Relaxed surfaces of TmZr3 (P63/mmc)

Miller indices refer to the conventional cell with roughly a = 6.6 Å, c = 5.2 Å. A slab's termination, or an adsorbate's site, needn't be the most stable one. Unless it was free, the lattice is the bulk crystal's, which may come from another functional.

A (0001) slab (4 Tm and 12 Zr atoms), relaxed in r2SCAN:
16
Lattice="6.6355 0 0 -3.3177 5.7465 0 0 0 23.0799" pbc="T T F"
Tm 3.318 1.915 7.358
Zr 0 2.009 7.8
Zr -1.578 4.742 7.8
Zr 1.578 4.742 7.8
Zr 1.659 0.958 10.06
Zr 4.976 0.958 10.06
Zr 3.318 3.83 10.06
Tm 0 3.831 10.388
Tm 3.318 1.915 12.692
Zr 0 1.916 13.02
Zr -1.658 4.788 13.02
Zr 1.658 4.788 13.02
Zr 1.74 1.004 15.28
Zr 4.896 1.004 15.28
Zr 3.318 3.738 15.28
Tm 0 3.831 15.721

A (0001) slab with H added as an adsorbate (1 H, 4 Tm and 12 Zr atoms), relaxed in r2SCAN with the first 8 atoms held:
17
Lattice="6.6355 0 0 -3.3177 5.7465 0 0 0 23.0799" pbc="T T F"
Tm 3.318 1.915 6.108
Zr 0 2.009 6.55
Zr -1.578 4.742 6.55
Zr 1.578 4.742 6.55
Zr 1.659 0.958 8.81
Zr 4.976 0.958 8.81
Zr 3.318 3.83 8.81
Tm 0 3.831 9.138
Tm 3.318 1.915 11.458
Zr 0 1.905 11.757
Zr -1.668 4.794 11.757
Zr 1.668 4.794 11.757
Zr 1.736 1.002 14.074
Zr 4.899 1.002 14.074
Zr 3.318 3.742 14.074
Tm 0 3.831 14.384
H 3.318 1.915 15.128

A (0001) slab with H added as an adsorbate (1 H, 4 Tm and 12 Zr atoms), relaxed in r2SCAN with the first 8 atoms held:
17
Lattice="6.6355 0 0 -3.3177 5.7465 0 0 0 23.0799" pbc="T T F"
Tm 3.318 1.915 6.108
Zr 0 2.009 6.55
Zr -1.578 4.742 6.55
Zr 1.578 4.742 6.55
Zr 1.659 0.958 8.81
Zr 4.976 0.958 8.81
Zr 3.318 3.83 8.81
Tm 0 3.831 9.138
Tm 3.318 1.917 11.564
Zr 0 1.861 11.699
Zr -1.663 4.812 11.701
Zr 1.663 4.812 11.701
Zr 3.318 3.951 14.024
Zr 1.548 0.926 14.126
Zr 5.088 0.926 14.126
Tm 0 3.784 14.322
H 0 1.752 15.277
